Relaxed structures from a DFT study of one Ru atom on free-standing graphene with a Stone-Wales defect

They can include metastable forms and reference structures, such as a clean host or a free molecule. Learned potentials proposed many of the starting structures, and made any amorphous part.

A slab (C72Ru), relaxed in r2SCAN+rVV10:
73
Lattice="14.7285 0 0 -7.3642 12.7552 0 0 0 14" pbc="T T F"
C 6.639 10.078 5.909
C 5.41 10.776 5.892
C 6.697 8.707 6.006
C 4.193 10.156 5.998
C 5.468 8.042 6.115
C 4.227 8.757 6.113
C 7.727 10.917 6.13
C 5.602 12.148 6.099
C 7.956 8.093 6.197
C 3.021 10.938 6.19
C 11.789 0.258 6.308
C 9.133 8.891 6.304
C -5.678 10.348 6.329
C 1.784 10.266 6.346
C 7.065 12.214 6.261
C 3.109 12.348 6.298
C 6.768 5.986 6.441
C 5.516 6.674 6.387
C 7.993 6.686 6.351
C 3.018 8.117 6.386
C 1.792 8.855 6.44
C 9.25 0.322 6.457
C 9.283 1.74 6.543
C 11.807 1.704 6.519
C 9.23 5.995 6.475
C 10.426 6.744 6.518
C -4.352 8.183 6.463
C 0.565 10.992 6.472
C 0.613 12.403 6.514
C 10.536 2.429 6.56
C 8.044 2.456 6.629
C 8.033 3.872 6.603
C 10.504 3.857 6.607
C 6.796 4.587 6.625
C 9.263 4.572 6.554
C -1.903 8.201 6.637
C 0.567 8.182 6.629
C -3.144 8.916 6.55
C -0.671 8.896 6.608
C -3.188 10.35 6.572
C -0.685 10.311 6.557
C -1.925 11.029 6.611
C -4.446 11.076 6.553
C 6.744 0.363 6.655
C 0.329 0.554 6.734
C 6.794 1.774 6.718
C 13.042 2.438 6.745
C 11.712 4.595 6.701
C -3.066 6.033 6.66
C 4.304 6.027 6.655
C 3.064 6.743 6.656
C -1.868 6.778 6.725
C -1.893 12.442 6.697
C 4.237 0.41 6.846
C 5.572 3.911 6.82
C 0.595 6.785 6.826
C -4.432 12.512 6.776
C -0.348 1.844 6.929
C 5.579 2.497 6.87
C -1.772 3.896 6.852
C 4.35 4.65 6.905
C -0.632 6.085 6.878
C 1.848 6.093 6.907
C 1.781 0.615 6.951
C 4.339 1.823 7
C -0.597 4.675 7.006
C 1.956 1.965 7.234
C 3.176 2.601 7.206
C 0.735 2.68 7.245
C 0.664 4.046 7.207
C 3.138 4.003 7.151
C 1.896 4.72 7.153
Ru 13.147 0.447 8.108

A slab (C72Ru), relaxed in r2SCAN+rVV10:
73
Lattice="14.7285 0 0 -7.3642 12.7552 0 0 0 14" pbc="T T F"
C 4.272 6.03 5.813
C 3.041 6.739 5.825
C 5.501 6.733 5.837
C 5.512 3.906 5.926
C 4.282 4.616 5.875
C 6.741 4.611 5.921
C 1.814 6.036 5.899
C 6.735 6.029 5.894
C 5.488 8.142 5.909
C 3.031 8.156 5.857
C 1.802 8.866 5.925
C 4.257 8.856 5.918
C 5.515 2.493 6.046
C 3.06 3.92 5.995
C 7.968 3.903 6.022
C 1.827 4.627 6.01
C -0.64 6.038 6.045
C 9.191 6.026 6.047
C 0.582 6.744 5.951
C 7.962 6.736 5.992
C 0.574 8.161 5.957
C 1.798 10.279 6.019
C 6.722 0.365 6.128
C 6.74 1.781 6.078
C 7.969 2.486 6.084
C 9.195 4.608 6.07
C -3.091 6.035 6.112
C -1.87 6.749 6.082
C 10.411 6.74 6.103
C 7.955 8.146 6.112
C -1.877 8.168 6.116
C 6.709 8.832 6.093
C -0.651 8.871 6.065
C -0.658 10.288 6.121
C 4.246 10.261 6.102
C 0.572 10.991 6.08
C 3.024 10.979 6.123
C 0.579 12.407 6.119
C 9.171 0.357 6.189
C 4.297 1.797 6.207
C 9.193 1.774 6.197
C 3.083 2.524 6.223
C 0.609 3.928 6.205
C 10.421 3.9 6.188
C -0.631 4.624 6.169
C 11.639 4.62 6.184
C -4.318 8.155 6.196
C -3.105 8.878 6.238
C -1.87 12.415 6.231
C 10.428 2.478 6.291
C -1.861 3.924 6.288
C 9.184 8.855 6.281
C -1.882 10.998 6.258
C 3.02 12.392 6.276
C 4.281 0.381 6.363
C 6.682 10.196 6.415
C -3.117 10.3 6.381
C 5.455 10.931 6.415
C 11.601 0.322 6.541
C 11.648 1.772 6.501
C 12.878 2.527 6.537
C 1.903 1.874 6.627
C 0.643 2.552 6.555
C -5.549 10.237 6.6
C -4.336 11.004 6.65
C -4.281 12.462 6.738
C -0.593 1.927 6.817
C 7.887 10.805 6.815
C 5.377 12.28 6.791
C 2.03 0.574 7.171
C 7.78 11.923 7.587
Ru 13.83 0.51 8.009
C 1.083 0.162 8.187

A slab (C72Ru, net moment 2 μB), relaxed in r2SCAN+rVV10:
73
Lattice="14.7285 0 0 -7.3642 12.7552 0 0 0 14" pbc="T T F"
C 4.291 4.623 5.908
C 4.275 6.033 5.89
C 3.044 6.747 5.92
C 3.065 3.942 5.991
C 5.516 3.901 5.967
C 6.746 4.6 5.985
C 1.838 4.659 6.037
C 6.738 6.015 5.998
C 1.816 6.061 5.97
C 5.504 6.721 5.951
C 3.026 8.153 6.004
Ru 14.636 0.04 6.091
C 6.742 1.776 6.147
C 5.519 2.488 6.094
C 7.976 2.476 6.126
C 7.975 3.891 6.07
C 9.204 4.595 6.125
C -0.645 6.062 6.123
C 7.965 6.714 6.133
C 0.58 6.764 6.051
C 5.483 8.123 6.068
C 0.569 8.175 6.095
C 4.251 8.833 6.099
C 1.797 8.87 6.078
C 6.718 0.364 6.232
C 9.181 0.351 6.239
C 4.295 1.799 6.242
C 9.203 1.766 6.2
C 3.092 2.546 6.197
C 10.445 2.468 6.223
C 10.433 3.891 6.19
C 0.616 3.981 6.205
C 11.653 4.614 6.214
C -0.633 4.652 6.181
C -3.086 6.033 6.204
C 9.196 6.012 6.156
C 10.414 6.73 6.225
C -1.875 6.762 6.189
C -0.66 8.882 6.213
C 1.791 10.281 6.164
C 0.564 10.994 6.22
C 3.019 10.975 6.228
C 0.579 12.407 6.232
C 11.646 0.331 6.332
C 11.675 1.759 6.285
C 12.908 2.495 6.314
C -1.845 3.921 6.256
C 7.953 8.113 6.307
C -1.886 8.18 6.257
C 6.705 8.793 6.284
C 4.23 10.231 6.258
C -0.67 10.295 6.272
C -1.883 12.42 6.348
C 3.037 12.39 6.286
C 4.262 0.387 6.438
C -0.558 1.879 6.352
C 0.642 2.606 6.422
C -4.32 8.141 6.355
C -3.114 8.882 6.399
C -1.896 11.004 6.402
C 5.455 12.31 6.361
C 9.18 8.82 6.481
C -3.133 10.306 6.54
C 5.438 10.907 6.451
C 1.901 1.921 6.551
C 6.664 10.153 6.594
C -5.554 10.19 6.838
C -4.358 11.007 6.811
C -4.322 12.477 6.812
C 1.974 0.636 7.146
C 7.87 10.71 7.098
C 7.83 11.935 7.704
C 0.911 0.341 8.11

A slab (C72Ru, net moment 2 μB), relaxed in r2SCAN+rVV10:
73
Lattice="14.7285 0 0 -7.3642 12.7552 0 0 0 14" pbc="T T F"
C 0.032 1.631 5.938
C 0.781 0.363 6.06
C 7.442 12.03 6.52
C 0.847 2.612 6.639
C 2.066 0.58 6.661
C 2.088 1.966 6.913
C 0.647 3.934 7.144
C -4.279 12.46 7.091
C 7.811 10.88 7.203
C -4.363 11.011 7.198
C -5.601 10.274 7.27
C 3.184 2.585 7.443
C -0.624 4.563 7.377
C -3.135 10.292 7.425
C 4.291 0.383 7.474
C 1.847 4.637 7.496
C -0.642 5.988 7.525
C -3.12 8.861 7.509
C 4.335 1.805 7.623
C -1.843 3.809 7.576
C 3.101 3.97 7.622
C -3.094 5.993 7.626
C -1.875 6.71 7.574
C 0.575 6.721 7.641
C -4.339 8.148 7.569
C -1.889 8.138 7.58
C 9.157 8.869 7.555
C -1.9 10.989 7.591
Ru -0.437 0.967 7.692
C 11.651 4.564 7.692
C 1.814 6.032 7.713
C 10.405 6.723 7.678
C -0.668 8.849 7.673
C -0.679 10.269 7.729
C -1.881 12.409 7.669
C 12.84 2.39 7.798
C 9.182 6.027 7.828
C 0.559 8.136 7.75
C 7.943 8.16 7.789
C 6.666 10.241 7.756
C 6.701 0.356 7.879
C 11.589 1.76 7.943
C 5.527 2.499 7.88
C 10.413 3.89 7.864
C 4.297 4.649 7.891
C 9.189 4.611 7.915
C 3.031 6.738 7.918
C 7.956 6.747 7.898
C 1.778 8.845 7.913
C 6.704 8.855 7.924
C 0.543 10.972 7.898
C 5.452 10.994 7.927
C 5.421 12.406 7.927
C 9.134 0.345 8.039
C 11.565 0.329 8.018
C 6.73 1.775 7.951
C 9.159 1.767 8.025
C 7.949 2.485 8.016
C 10.383 2.475 7.962
C 5.515 3.919 7.962
C 7.962 3.907 8.004
C 6.739 4.624 8.023
C 6.732 6.042 8.018
C 4.273 6.051 7.984
C 3.015 8.149 7.988
C 1.767 10.259 7.979
C 0.549 12.392 7.958
C 5.497 6.749 8.054
C 5.48 8.156 8.061
C 4.243 8.858 8.058
C 4.229 10.274 8.052
C 2.992 10.967 8.061
C 2.984 12.381 8.062

A slab (C72Ru, net moment 2 μB), relaxed in r2SCAN+rVV10:
73
Lattice="14.7285 0 0 -7.3642 12.7552 0 0 0 14" pbc="T T F"
C 0.15 1.59 5.87
C 0.906 0.386 5.963
Ru 13.148 0.76 6.345
C 7.415 12.152 6.361
C 2.185 0.595 6.53
C 0.915 2.591 6.521
C 2.175 1.971 6.79
C 0.681 3.899 7.047
C 7.773 10.949 7.031
C -4.219 12.478 7.032
C -5.617 10.33 7.142
C -4.347 11.029 7.128
C -0.606 4.547 7.219
C 12.752 2.383 7.323
C -1.843 3.819 7.333
C 3.223 2.587 7.402
C -0.634 5.975 7.422
C -4.346 8.166 7.438
C -3.117 8.865 7.428
C 9.146 8.902 7.411
C -3.132 10.297 7.386
C 4.322 0.389 7.501
C 1.861 4.616 7.458
C 11.652 4.561 7.527
C -3.095 5.996 7.489
C -1.869 6.702 7.462
C 10.402 6.734 7.542
C -1.888 8.134 7.514
C 3.117 3.963 7.624
C 0.579 6.705 7.604
C 7.941 8.173 7.646
C 6.659 10.249 7.578
C -1.898 10.984 7.62
C 4.359 1.807 7.655
C 10.407 3.887 7.731
C 1.817 6.013 7.689
C 9.183 6.035 7.712
C -0.669 8.838 7.67
C 5.328 12.332 7.723
C -1.872 12.405 7.736
C 11.561 1.748 7.757
C 9.191 4.617 7.828
C 7.961 6.759 7.791
C 0.557 8.12 7.757
C 6.703 8.862 7.786
C -0.685 10.258 7.772
C 11.527 0.316 7.944
C 10.358 2.477 7.853
C 4.306 4.646 7.919
C 3.03 6.724 7.919
C 5.447 10.95 7.859
C 6.7 0.351 7.977
C 6.733 1.775 8.039
C 9.151 1.767 8.03
C 5.538 2.503 7.951
C 5.527 3.925 8.005
C 7.969 3.914 7.99
C 6.748 4.634 8.022
C 4.28 6.048 7.99
C 6.741 6.052 7.965
C 5.505 6.752 8.02
C 3.011 8.134 8.011
C 5.487 8.16 8.001
C 1.772 8.828 7.958
C 0.535 10.96 7.982
C 9.119 0.339 8.093
C 7.95 2.492 8.058
C 4.24 8.844 8.071
C 1.758 10.242 8.057
C 4.226 10.254 8.093
C 2.983 10.953 8.13
C 0.539 12.381 8.055
C 2.95 12.367 8.091

A slab (C72Ru, net moment 2 μB), relaxed in r2SCAN+rVV10:
73
Lattice="14.7285 0 0 -7.3642 12.7552 0 0 0 14" pbc="T T F"
Ru 14.022 0.631 5.838
C 5.34 12.325 6.783
C 7.648 12.23 6.853
C 6.68 10.171 7
C 7.91 10.844 7.013
C 5.429 10.921 6.979
C 11.612 0.303 7.299
C 6.71 8.798 7.3
C 4.236 10.242 7.317
C 7.957 8.123 7.441
C -5.588 10.271 7.406
C 5.491 8.121 7.484
C 4.261 8.84 7.496
C 9.174 8.845 7.484
C 3.018 10.961 7.473
C 3.025 12.374 7.503
C 11.706 1.719 7.559
C 7.978 6.712 7.603
C -4.322 8.142 7.632
C 9.18 0.34 7.695
C -0.398 1.717 7.708
C 9.221 1.753 7.727
C 10.475 2.443 7.686
C 12.974 2.383 7.719
C 10.463 3.865 7.737
C 9.227 4.585 7.741
C 11.692 4.563 7.749
C -3.064 6 7.741
C 6.756 6.017 7.705
C 9.21 6.003 7.673
C 5.521 6.732 7.691
C 10.432 6.716 7.675
C 3.044 8.161 7.698
C -3.117 8.879 7.701
C 1.804 8.864 7.72
C -3.147 10.313 7.746
C 1.793 10.272 7.65
C -4.39 11.035 7.698
C 0.567 10.986 7.75
C 7.997 2.47 7.824
C -1.796 3.833 7.798
C 7.998 3.889 7.803
C 6.771 4.607 7.833
C -1.863 6.742 7.786
C -1.885 8.166 7.766
C 0.577 8.167 7.806
C -0.657 8.874 7.791
C -0.668 10.29 7.797
C -1.906 11.006 7.831
C 0.578 12.402 7.778
C 0.391 0.346 7.911
C 6.719 0.361 7.881
C 6.761 1.776 7.913
C -0.606 4.623 7.884
C -0.63 6.038 7.862
C 1.84 6.073 7.945
C 4.303 6.054 7.859
C 0.595 6.754 7.879
C 3.068 6.762 7.851
C -1.895 12.421 7.908
C -4.395 12.453 7.95
C 4.237 0.381 8.01
C 5.544 2.498 8.014
C 0.705 2.595 7.953
C 5.545 3.917 7.964
C 0.643 3.979 7.987
C 1.868 4.675 8.045
C 4.329 4.654 7.993
C 1.794 0.542 8.131
C 4.316 1.809 8.101
C 3.109 3.978 8.094
C 1.921 1.932 8.153
C 3.139 2.581 8.162

A slab (C72Ru, net moment 2 μB), relaxed in r2SCAN+rVV10:
73
Lattice="14.7285 0 0 -7.3642 12.7552 0 0 0 14" pbc="T T F"
Ru 13.83 0.295 5.838
C -0.64 1.967 6.782
C 0.598 0.016 6.855
C 1.928 0.482 7.014
C 1.896 1.884 7.001
C 0.62 2.592 6.979
C 3.1 2.544 7.301
C 12.907 2.546 7.299
C 0.612 3.965 7.317
C 4.308 1.802 7.443
C -4.325 12.458 7.407
C 4.291 0.387 7.486
C -1.839 3.947 7.502
C 3.076 3.939 7.485
C 1.839 4.644 7.497
C -0.62 4.66 7.473
C 11.728 1.757 7.559
C 5.54 2.489 7.604
C -1.848 12.426 7.634
C 11.787 0.328 7.72
C 6.763 0.362 7.677
C 6.77 1.776 7.675
C 9.249 1.76 7.738
C 8.006 2.471 7.742
C 10.485 2.461 7.687
C 5.531 3.895 7.706
C 10.456 3.893 7.727
C 4.295 4.607 7.692
C 11.659 4.634 7.694
C 1.818 6.038 7.699
C -0.635 6.065 7.65
C -1.867 6.77 7.749
C 0.589 6.76 7.721
C -3.141 10.323 7.747
C -4.388 11.038 7.699
C -1.883 11.014 7.702
C 5.677 12.241 7.707
C 0.636 12.408 7.742
C 9.258 0.348 7.751
C 7.994 3.884 7.804
C 6.759 4.587 7.834
C 9.224 4.594 7.825
C -3.087 6.052 7.778
C -1.881 8.188 7.797
C 0.58 8.171 7.807
C -3.121 8.901 7.831
C -0.65 8.886 7.791
C -0.65 10.304 7.767
C 0.594 10.996 7.787
C 3.146 12.393 7.799
C 4.272 6.001 7.86
C 9.207 6.011 7.913
C 3.041 6.716 7.852
C 10.41 6.755 7.881
C 3.025 8.124 7.945
C -4.341 8.186 7.907
C 1.812 8.862 7.879
C -5.618 10.334 7.95
C 1.82 10.281 7.862
C 3.057 10.968 7.885
C 7.26 12.243 7.912
C 6.743 5.994 7.965
C 5.498 6.678 7.994
C 7.972 6.704 8.014
C 4.249 8.799 8.045
C 9.152 8.894 8.01
C 4.24 10.208 7.987
C 5.468 10.847 7.952
C 5.473 8.073 8.093
C 7.955 8.112 8.101
C 7.791 10.93 8.13
C 6.698 8.746 8.162
C 6.651 10.125 8.152

A slab (C72Ru), relaxed in r2SCAN+rVV10:
73
Lattice="14.7285 0 0 -7.3642 12.7552 0 0 0 14" pbc="T T F"
Ru -6.177 11.609 5.899
C 1.953 1.974 6.755
C 3.171 2.596 6.781
C 0.723 2.674 6.767
C 0.664 4.049 6.782
C 3.14 4.001 6.822
C 1.897 4.717 6.823
C 4.347 1.819 6.983
C -0.59 4.668 6.989
C 4.261 0.413 7.145
C 1.771 0.621 7.08
C -0.357 1.849 7.059
C 5.587 2.494 7.105
C 5.579 3.907 7.148
C 4.354 4.647 7.06
C -0.627 6.08 7.112
C 1.852 6.093 7.062
C 13.052 2.418 7.229
C -1.762 3.874 7.151
C 0.601 6.781 7.152
C 6.759 0.361 7.332
C 0.317 0.563 7.28
C 6.805 1.771 7.263
C 6.803 4.582 7.346
C 11.722 4.582 7.298
C -3.057 6.021 7.338
C 4.309 6.026 7.305
C 3.069 6.742 7.305
C -1.86 6.77 7.27
C 0.575 8.179 7.348
C -1.876 12.441 7.294
C -4.409 12.513 7.259
C 9.294 1.735 7.444
C 11.816 1.688 7.45
C 10.558 2.414 7.426
C 8.054 2.452 7.352
C 10.515 3.847 7.384
C 8.041 3.866 7.375
C 9.272 4.562 7.432
C -1.894 8.194 7.359
C -0.663 8.893 7.38
C -3.164 10.339 7.437
C -0.671 10.308 7.433
C -1.911 11.025 7.387
C 9.263 0.323 7.53
C 6.773 5.98 7.532
C 9.237 5.985 7.516
C 10.436 6.732 7.479
C -4.345 8.171 7.538
C -3.134 8.909 7.452
C 1.801 8.854 7.528
C 0.578 10.99 7.51
C -4.427 11.076 7.485
C 0.628 12.401 7.472
C 5.521 6.673 7.579
C 7.999 6.677 7.636
C 3.023 8.115 7.577
C 1.794 10.265 7.627
C 11.801 0.256 7.672
C 9.14 8.865 7.698
C -5.67 10.338 7.695
C 7.046 12.226 7.749
C 3.133 12.354 7.69
C 7.963 8.084 7.797
C 3.031 10.936 7.787
C 5.471 8.038 7.857
C 4.231 8.756 7.854
C 7.72 10.924 7.905
C 5.591 12.149 7.874
C 6.698 8.708 7.985
C 4.192 10.152 7.975
C 6.626 10.07 8.101
C 5.408 10.786 8.084

A slab (C72Ru), relaxed in r2SCAN+rVV10:
73
Lattice="14.7285 0 0 -7.3642 12.7552 0 0 0 14" pbc="T T F"
C 6.641 10.079 6.08
C 5.407 10.792 6.079
C 7.758 10.93 6.096
C 5.585 12.184 6.096
C 7.08 12.266 6.096
C 6.699 8.704 6.208
C 4.186 10.154 6.207
C 11.765 0.279 6.293
C 5.472 8.046 6.331
C 7.957 8.083 6.301
C 4.23 8.763 6.331
C 9.143 8.877 6.332
C -5.643 10.329 6.294
C 3.019 10.933 6.3
C 3.114 12.358 6.331
C 7.989 6.675 6.447
C 1.785 10.257 6.446
C 9.242 0.32 6.481
C 11.791 1.693 6.532
C 9.226 5.979 6.529
C 5.513 6.669 6.539
C 10.427 6.724 6.549
C 3.017 8.111 6.539
C -4.346 8.166 6.482
C 0.563 10.981 6.528
C -4.431 11.059 6.533
C 0.608 12.393 6.548
C 9.272 1.731 6.554
C 10.533 2.414 6.571
C 10.497 3.845 6.63
C 8.022 3.86 6.648
C 9.256 4.559 6.597
C 6.763 5.977 6.556
C 1.793 8.847 6.555
C -3.139 8.897 6.555
C -0.671 8.879 6.648
C -3.178 10.33 6.572
C -0.682 10.296 6.597
C -1.921 11.015 6.63
C 6.738 0.35 6.675
C 6.785 1.762 6.738
C 8.031 2.445 6.653
C 6.788 4.572 6.695
C 11.707 4.572 6.711
C -3.068 6.011 6.675
C -1.868 6.758 6.739
C -1.9 8.179 6.653
C 0.563 8.166 6.695
C -1.897 12.426 6.711
C 13.032 2.404 6.795
C 4.294 6.012 6.756
C 3.057 6.726 6.756
C -4.436 12.489 6.795
C 4.227 0.39 6.858
C 0.278 0.485 6.9
C 5.566 2.479 6.892
C -1.777 3.857 6.858
C 5.561 3.891 6.865
C 4.333 4.625 6.949
C -0.638 6.061 6.892
C 1.837 6.066 6.949
C 0.588 6.763 6.864
C 1.761 0.572 7.02
C -0.388 1.812 7.02
C 4.324 1.801 7.012
C -0.605 4.646 7.012
C 3.153 2.567 7.208
C 0.644 4.016 7.208
C 3.118 3.97 7.159
C 1.877 4.687 7.159
C 1.934 1.925 7.264
C 0.698 2.639 7.264
Ru 6.665 11.547 7.92

A slab (C72Ru, net moment 2 μB), relaxed in r2SCAN+rVV10:
73
Lattice="14.7285 0 0 -7.3642 12.7552 0 0 0 14" pbc="T T F"
C 4.277 6.027 5.816
C 3.046 6.736 5.831
C 5.506 6.73 5.848
C 5.517 3.902 5.917
C 4.287 4.613 5.867
C 6.746 4.608 5.924
C 1.819 6.033 5.901
C 6.74 6.026 5.905
C 5.493 8.139 5.925
C 3.036 8.152 5.868
C 1.807 8.862 5.934
C 4.262 8.853 5.934
C 5.52 2.489 6.03
C 3.064 3.917 5.983
C 7.972 3.899 6.027
C 1.831 4.623 6.005
C 0.587 6.741 5.958
C 7.967 6.732 6.009
C 0.58 8.158 5.966
C 1.803 10.275 6.026
C 6.727 0.361 6.115
C 6.745 1.778 6.065
C 7.974 2.482 6.082
C 9.199 4.604 6.085
C -3.087 6.032 6.13
C -0.635 6.035 6.055
C 9.196 6.022 6.065
C -1.865 6.745 6.097
C 10.416 6.736 6.123
C 7.96 8.142 6.13
C -1.872 8.165 6.126
C 6.714 8.828 6.112
C -0.646 8.867 6.072
C -0.653 10.284 6.12
C 4.251 10.257 6.119
C 0.577 10.987 6.08
C 3.029 10.975 6.134
C 0.585 12.404 6.114
C 9.176 0.353 6.19
C 4.301 1.793 6.187
C 9.197 1.771 6.2
C 3.087 2.52 6.205
C 0.613 3.925 6.201
C 10.426 3.896 6.203
C -0.626 4.621 6.174
C 11.643 4.616 6.2
C -4.313 8.152 6.212
C -3.099 8.875 6.247
C -1.866 12.412 6.216
C 4.285 0.378 6.345
C 10.432 2.474 6.302
C -1.856 3.921 6.298
C 9.189 8.851 6.296
C -1.877 10.995 6.251
C 3.025 12.388 6.285
C 6.686 10.192 6.433
C -3.112 10.297 6.38
C 5.46 10.927 6.433
C 11.652 1.768 6.511
C 0.649 2.548 6.547
C 12.883 2.523 6.544
C 11.605 0.318 6.553
C 1.908 1.87 6.612
C -5.544 10.234 6.608
C -4.33 11.002 6.648
C -4.275 12.46 6.727
C -0.586 1.923 6.817
C 7.894 10.803 6.827
C 5.382 12.277 6.808
C 2.037 0.573 7.159
C 7.788 11.923 7.595
Ru 13.842 0.512 8.017
C 1.096 0.166 8.184

A slab (C72Ru), relaxed in r2SCAN+rVV10:
73
Lattice="14.7285 0 0 -7.3642 12.7552 0 0 0 14" pbc="T T F"
C 0.26 0.467 6.101
C 1.755 0.549 6.099
C -0.417 1.804 6.099
C 1.934 1.942 6.078
C 0.7 2.655 6.077
C 3.154 2.58 6.208
C 0.642 4.03 6.208
C 4.226 0.376 6.336
C 4.321 1.8 6.305
C 12.983 2.404 6.298
C -1.803 3.857 6.336
C 3.11 3.971 6.335
C -0.617 4.651 6.304
C 1.869 4.688 6.335
C -4.425 12.455 6.299
C 11.772 1.675 6.54
C 6.777 1.753 6.536
C 5.555 2.477 6.453
C 4.323 4.623 6.547
C 11.686 4.568 6.488
C -0.649 6.058 6.452
C 1.827 6.064 6.547
C -1.886 6.755 6.535
C -4.451 11.041 6.54
C -1.903 12.414 6.489
C 6.732 0.341 6.556
C 9.261 1.719 6.639
C 8.022 2.437 6.606
C 10.518 2.403 6.58
C 10.479 3.837 6.563
C 5.547 3.886 6.564
C -3.087 6.009 6.556
C 0.577 6.756 6.563
C -1.916 8.175 6.605
C -3.157 8.889 6.638
C -3.193 10.32 6.58
C -1.932 11.003 6.563
C 9.237 0.307 6.719
C 8.011 3.855 6.658
C 6.777 4.568 6.705
C 9.24 4.554 6.663
C 9.208 5.976 6.748
C 10.408 6.722 6.683
C -4.368 8.162 6.719
C 0.552 8.162 6.704
C -0.682 8.874 6.657
C -0.691 10.288 6.662
C 0.556 10.972 6.748
C 0.602 12.384 6.683
C 11.777 0.245 6.802
C 4.283 6.008 6.768
C 3.046 6.722 6.768
C -5.692 10.33 6.803
C 6.752 5.971 6.876
C 7.978 6.673 6.903
C 1.779 8.842 6.876
C 9.117 8.877 6.866
C 1.774 10.254 6.903
C 7.062 12.249 6.905
C 3.113 12.343 6.866
C 5.503 6.667 6.962
C 3.007 8.108 6.962
C 7.945 8.087 7.023
C 3.016 10.933 7.022
C 7.728 10.922 7.028
C 5.579 12.162 7.027
C 5.463 8.047 7.171
C 6.696 8.719 7.22
C 4.222 8.763 7.171
C 4.187 10.167 7.219
C 6.642 10.096 7.273
C 5.407 10.809 7.273
Ru 0.677 1.192 7.923

A slab (C72), relaxed in r2SCAN+rVV10:
72
Lattice="14.7285 0 0 -7.3642 12.7552 0 0 0 14" pbc="T T F"
C 9.179 0.378 5.915
C 11.631 0.418 5.94
C 9.144 1.791 5.887
C 11.557 1.822 5.883
C 7.924 2.496 5.912
C 10.36 2.514 5.867
C 12.81 2.459 5.918
C -1.888 3.88 5.926
C 7.927 3.919 5.922
C 10.377 3.928 5.883
C 9.156 4.633 5.911
C 11.618 4.605 5.908
C -3.094 6.02 5.949
C 3.053 12.437 5.942
C 6.737 0.359 5.976
C -0.809 1.619 6.023
C 6.708 1.779 5.962
C 5.479 2.485 6.012
C 5.477 3.903 5.997
C -0.655 4.561 5.979
C 4.246 4.603 6.025
C 6.705 4.624 5.964
C -0.633 5.996 5.984
C 1.807 5.989 6.034
C 4.263 6.033 6.025
C 6.715 6.048 5.993
C 9.168 6.045 5.96
C -1.856 6.716 5.977
C 0.59 6.712 6.013
C 3.042 6.737 6.034
C 10.412 6.733 5.977
C 5.492 6.763 6.021
C 7.943 6.756 6.005
C -1.845 8.134 6.02
C 0.608 8.142 6.013
C 3.071 8.18 6.034
C -0.614 8.849 6.02
C 1.837 8.872 6.016
C -0.609 10.271 6.022
C 1.846 10.29 5.991
C 0.613 10.99 5.981
C 3.078 11.027 5.992
C 0.599 12.41 5.951
C 5.551 12.633 6.044
C 4.305 0.344 6.141
C 4.258 1.763 6.099
C 0.472 2.312 6.126
C 3.014 2.45 6.127
C 0.532 3.791 6.05
C 3.019 3.87 6.062
C 1.776 4.548 6.058
C -4.3 8.144 6.054
C 5.513 8.192 6.054
C 7.958 8.177 6.084
C -3.068 8.842 6.079
C 4.304 8.928 6.057
C 6.741 8.908 6.111
C 9.204 8.853 6.126
C 4.336 10.383 6.056
C -1.834 10.977 6.082
C 5.589 11.174 6.127
C -1.839 12.393 6.056
C -3.058 10.261 6.164
C 6.774 10.341 6.243
C 1.789 1.701 6.271
C -5.503 10.249 6.316
C -4.264 10.96 6.329
C -4.245 12.38 6.351
C 1.918 0.334 6.525
C 8.009 10.93 6.482
C -6.572 12.262 7.004
C 0.76 0.169 8.133
